Relaxed structures: Ag(001) on Nb-ended Nb2AlC(0001) (211 MAX structure)

The metal film is strained to fit the substrate, and the learned potential PET-MAD placed it. DFT then relaxed the substrate's upper half and the film's two nearest planes, with the rest of the film rigid.

The strained film alone (48 Ag atoms), relaxed in r2SCAN+rVV10:
48
Lattice="4.6484 2.6838 0 -10.8464 13.4189 0 0 0 31.6001" pbc="T T F"
Ag -0.85 2.647 19.64
Ag 1.438 4.057 19.64
Ag -2.26 5.079 19.648
Ag -8.906 11.222 19.638
Ag -2.86 11.477 19.648
Ag -6.557 12.529 19.638
Ag -10.315 13.634 19.631
Ag -8 15.005 19.631
Ag -0.009 6.55 19.656
Ag -3.671 7.547 19.654
Ag -1.433 9.039 19.653
Ag -5.125 10.033 19.652
Ag 0.986 2.135 21.788
Ag 3.31 3.468 21.787
Ag -0.426 4.609 21.773
Ag -4.158 5.706 21.789
Ag 1.905 5.927 21.793
Ag -1.847 7.075 21.788
Ag -5.578 8.167 21.783
Ag -3.272 9.531 21.791
Ag -7.008 10.63 21.775
Ag -4.698 11.984 21.794
Ag -8.439 13.092 21.786
Ag -6.12 14.433 21.787
Ag -0.882 2.694 23.966
Ag 1.442 4.036 23.966
Ag -2.303 5.154 23.966
Ag 0.022 6.496 23.966
Ag -3.723 7.614 23.966
Ag -1.399 8.956 23.966
Ag -5.143 10.074 23.966
Ag -8.888 11.192 23.966
Ag -2.819 11.416 23.966
Ag -6.564 12.534 23.966
Ag -10.308 13.652 23.966
Ag -7.984 14.994 23.966
Ag 0.99 2.135 26.003
Ag 3.314 3.476 26.003
Ag -0.43 4.595 26.003
Ag -4.175 5.713 26.003
Ag 1.894 5.936 26.003
Ag -1.851 7.055 26.003
Ag -5.595 8.173 26.003
Ag -3.271 9.515 26.003
Ag -7.016 10.633 26.003
Ag -4.691 11.975 26.003
Ag -8.436 13.093 26.003
Ag -6.112 14.435 26.003

The substrate's slab alone (22 Al, 22 C and 44 Nb atoms), relaxed in r2SCAN+rVV10:
88
Lattice="4.6484 2.6838 0 -10.8464 13.4189 0 0 0 31.6001" pbc="T T F"
Al 0 1.789 5.5
Al 3.099 1.789 5.5
Al -1.549 4.473 5.5
Al 1.55 4.473 5.5
Al -3.099 7.157 5.5
Al 0 7.157 5.5
Al -7.747 9.841 5.5
Al -4.648 9.841 5.5
Al -1.549 9.841 5.5
Al -9.297 12.524 5.5
Al -6.198 12.524 5.5
Nb 1.552 0.896 7.708
Nb 0.003 3.58 7.708
Nb 3.102 3.58 7.708
Nb -4.646 6.263 7.708
Nb -1.547 6.263 7.708
Nb 1.552 6.263 7.708
Nb -6.195 8.947 7.708
Nb -3.096 8.947 7.708
Nb -7.745 11.631 7.708
Nb -4.646 11.631 7.708
Nb -6.195 14.315 7.708
C 0.001 0.001 8.96
C -1.548 2.684 8.96
C 1.551 2.684 8.96
C -3.098 5.368 8.96
C 0.001 5.368 8.96
C -4.647 8.052 8.96
C -1.548 8.052 8.96
C -6.197 10.736 8.96
C -3.098 10.736 8.96
C -7.746 13.419 8.96
C -4.647 13.419 8.96
Nb 0 1.789 10.206
Nb 3.099 1.789 10.206
Nb -1.55 4.473 10.206
Nb 1.55 4.473 10.206
Nb -3.099 7.157 10.206
Nb 0 7.157 10.206
Nb -7.747 9.841 10.206
Nb -4.648 9.841 10.206
Nb -1.55 9.841 10.206
Nb -9.297 12.524 10.206
Nb -6.198 12.524 10.206
Al 1.55 0.895 12.439
Al 0 3.578 12.439
Al 3.099 3.578 12.439
Al -4.648 6.262 12.439
Al -1.55 6.262 12.439
Al 1.55 6.262 12.439
Al -6.198 8.946 12.439
Al -3.099 8.946 12.439
Al -7.747 11.63 12.439
Al -4.648 11.63 12.439
Al -6.198 14.313 12.439
Nb 0 1.787 14.69
Nb -1.549 4.471 14.69
Nb 1.55 4.471 14.69
Nb -3.099 7.155 14.69
Nb 0 7.155 14.69
Nb -7.747 9.839 14.69
Nb -4.648 9.839 14.69
Nb -1.549 9.839 14.69
Nb -9.296 12.523 14.69
Nb -6.198 12.523 14.69
Nb -7.747 15.206 14.69
C -1.549 2.682 15.952
C 1.551 2.682 15.952
C -3.098 5.366 15.952
C 0.001 5.366 15.952
C -4.647 8.05 15.952
C -1.549 8.05 15.952
C -6.197 10.733 15.952
C -3.098 10.733 15.952
C -10.845 13.417 15.952
C -7.746 13.417 15.952
C -4.647 13.417 15.952
Nb 0.001 3.577 17.129
Nb 3.1 3.577 17.129
Nb -4.647 6.26 17.129
Nb -1.548 6.26 17.129
Nb 1.551 6.26 17.129
Nb -6.197 8.944 17.129
Nb -3.098 8.944 17.129
Nb -7.746 11.628 17.129
Nb -4.647 11.628 17.129
Nb -9.296 14.312 17.129
Nb -6.197 14.312 17.129

The strained film alone (48 Ag atoms), relaxed in r2SCAN+rVV10:
48
Lattice="4.6484 2.6838 0 -10.8464 13.4189 0 0 0 31.6001" pbc="T T F"
Ag -0.893 2.689 18.813
Ag 1.432 4.031 18.813
Ag -2.313 5.149 18.813
Ag 0.011 6.491 18.813
Ag -3.733 7.609 18.813
Ag -1.409 8.951 18.813
Ag -5.154 10.069 18.813
Ag -8.898 11.188 18.813
Ag -2.829 11.411 18.813
Ag -6.574 12.53 18.813
Ag -10.319 13.648 18.813
Ag -7.994 14.99 18.813
Ag 0.981 2.13 20.967
Ag 3.305 3.472 20.967
Ag -0.439 4.59 20.967
Ag -4.184 5.709 20.967
Ag 1.885 5.932 20.967
Ag -1.859 7.05 20.967
Ag -5.604 8.169 20.967
Ag -3.28 9.511 20.967
Ag -7.024 10.629 20.967
Ag -4.7 11.971 20.967
Ag -8.445 13.089 20.967
Ag -6.121 14.431 20.967
Ag -0.89 2.689 23.156
Ag 1.434 4.031 23.156
Ag -2.31 5.149 23.156
Ag 0.014 6.491 23.156
Ag -3.731 7.61 23.156
Ag -1.407 8.951 23.156
Ag -5.151 10.07 23.156
Ag -8.896 11.188 23.156
Ag -2.827 11.412 23.156
Ag -6.572 12.53 23.156
Ag -10.316 13.648 23.156
Ag -7.992 14.99 23.156
Ag 0.982 2.13 25.194
Ag 3.306 3.472 25.194
Ag -0.438 4.59 25.194
Ag -4.183 5.709 25.194
Ag 1.886 5.932 25.194
Ag -1.859 7.05 25.194
Ag -5.603 8.169 25.194
Ag -3.279 9.511 25.194
Ag -7.023 10.629 25.194
Ag -4.699 11.971 25.194
Ag -8.444 13.089 25.194
Ag -6.12 14.431 25.194
